Relaxed structures: Fm-3m TiC(100) on Fm-3m NbN(100)

1 cell of TiC(100) on 1 of NbN(100), with [01-1] along [011]; the film is strained by +1.8% and +1.8% in the plane and −0.7% along its normal. The learned potential PET-MAD placed the film on the substrate, for up to three pairs of terminations. DFT then relaxed up to 6 Å on each side of the interface, with the rest of the substrate held and the rest of the film rigid, and the same atoms of each slab alone.

The strained slab of Fm-3m TiC(100) alone (6 C and 6 Ti atoms), relaxed in r2SCAN+rVV10:
12
Lattice="3.1143 0 0 0 3.1143 0 0 0 24" pbc="T T F"
C 3.106 3.113 6.63
Ti 1.549 1.557 6.718
Ti 3.106 0 8.792
C 1.549 1.557 8.776
Ti 1.549 1.557 10.931
C 3.106 3.114 10.919
Ti 3.106 0.001 13.071
C 1.55 1.555 13.078
Ti 1.549 1.558 15.201
C 3.105 3.112 15.215
Ti 3.106 3.114 17.272
C 1.55 1.555 17.366
